Relaxed crystal structures

Ni2Ir13 (P-1), relaxed in r2SCAN:
{"group": "P-1", "cell": {"a": 6.019, "b": 6.015, "c": 6.024, "alpha": 72.63, "beta": 84.18, "gamma": 90.08}, "sites": [["Ir", "1a", 0, 0, 0], ["Ir", "2i", 0.1306, 0.3991, 0.6678], ["Ir", "2i", 0.0666, 0.1986, 0.3348], ["Ir", "2i", 0.2006, 0.6011, 1.0015], ["Ir", "2i", 0.3366, 0.0021, 0.6647], ["Ir", "2i", 0.4661, 0.4019, 0.3326], ["Ir", "2i", 0.4012, 0.1969, 0.9994], ["Ni", "2i", 0.2661, 0.8, 0.3332]]}

Co13Pd2 (P-1), relaxed in r2SCAN:
{"group": "P-1", "cell": {"a": 4.726, "b": 6.215, "c": 6.422, "alpha": 71.66, "beta": 82.03, "gamma": 78.06}, "sites": [["Co", "1a", 0, 0, 0], ["Co", "2i", 0.1581, 0.4049, 0.6615], ["Co", "2i", 0.0703, 0.216, 0.3208], ["Co", "2i", 0.1924, 0.6042, 1.0056], ["Co", "2i", 0.3122, -0.0014, 0.663], ["Co", "2i", 0.4661, 0.3906, 0.3125], ["Co", "2i", 0.3944, 0.1972, 1.0112], ["Pd", "2i", 0.2705, 0.7957, 0.338]]}

Ni2Rh13 (P-1), relaxed in r2SCAN:
{"group": "P-1", "cell": {"a": 5.043, "b": 6.575, "c": 6.836, "alpha": 67.98, "beta": 82.16, "gamma": 79.93}, "sites": [["Rh", "1a", 0, 0, 0], ["Rh", "2i", 0.0921, 0.4265, 0.6897], ["Rh", "2i", 0.1262, 0.184, 0.281], ["Rh", "2i", 0.2364, 0.5752, 0.9754], ["Rh", "2i", 0.3402, 0.0018, 0.6686], ["Rh", "2i", 0.4353, 0.4104, 0.3664], ["Rh", "2i", 0.4693, 0.2014, 0.9266], ["Ni", "2i", 0.1976, 0.7906, 0.3939]]}

Ni2Rh13 (P-1), relaxed in r2SCAN:
{"group": "P-1", "cell": {"a": 5.962, "b": 5.953, "c": 5.964, "alpha": 72.6, "beta": 84.28, "gamma": 90.09}, "sites": [["Rh", "1a", 0, 0, 0], ["Rh", "2i", 0.1311, 0.3996, 0.6664], ["Rh", "2i", 0.066, 0.1984, 0.3348], ["Rh", "2i", 0.2002, 0.6015, 0.0022], ["Rh", "2i", 0.3359, 0.0012, 0.664], ["Rh", "2i", 0.4661, 0.4019, 0.3338], ["Rh", "2i", 0.401, 0.1973, 1], ["Ni", "2i", 0.2665, 0.8003, 0.3328]]}

Co13Pt2 (P-1), relaxed in r2SCAN:
{"group": "P-1", "cell": {"a": 4.74, "b": 6.223, "c": 6.434, "alpha": 71.59, "beta": 82.08, "gamma": 78.26}, "sites": [["Co", "1a", 0, 0, 0], ["Co", "2i", 0.1592, 0.4047, 0.6606], ["Co", "2i", 0.0691, 0.2169, 0.3195], ["Co", "2i", 0.1904, 0.6042, 1.0072], ["Co", "2i", 0.312, -0.0006, 0.6612], ["Co", "2i", 0.4676, 0.3903, 0.31], ["Co", "2i", 0.3954, 0.1974, 1.0121], ["Pt", "2i", 0.2708, 0.7953, 0.3378]]}

Co13Au2 (P-1), relaxed in r2SCAN:
{"group": "P-1", "cell": {"a": 4.765, "b": 6.265, "c": 6.481, "alpha": 72, "beta": 82.48, "gamma": 78.09}, "sites": [["Co", "1a", 0, 0, 0], ["Co", "2i", 0.1598, 0.4064, 0.6622], ["Co", "2i", 0.0721, 0.2179, 0.3154], ["Co", "2i", 0.1879, 0.6038, 0.0063], ["Co", "2i", 0.309, 0.9997, 0.6645], ["Co", "2i", 0.4698, 0.3873, 0.3024], ["Co", "2i", 0.3983, 0.1998, 0.0112], ["Au", "2i", 0.2709, 0.7918, 0.3417]]}

Co13Cu2 (P-1), relaxed in r2SCAN:
{"group": "P-1", "cell": {"a": 4.647, "b": 6.121, "c": 6.298, "alpha": 71.86, "beta": 82.26, "gamma": 77.93}, "sites": [["Co", "1a", 0, 0, 0], ["Co", "2i", 0.1472, 0.4036, 0.6617], ["Co", "2i", 0.0687, 0.2056, 0.3286], ["Co", "2i", 0.1976, 0.6025, 0.0039], ["Co", "2i", 0.3225, 0.9997, 0.6641], ["Co", "2i", 0.4668, 0.395, 0.3258], ["Co", "2i", 0.3963, 0.1978, 0.0048], ["Cu", "2i", 0.2679, 0.7978, 0.3346]]}
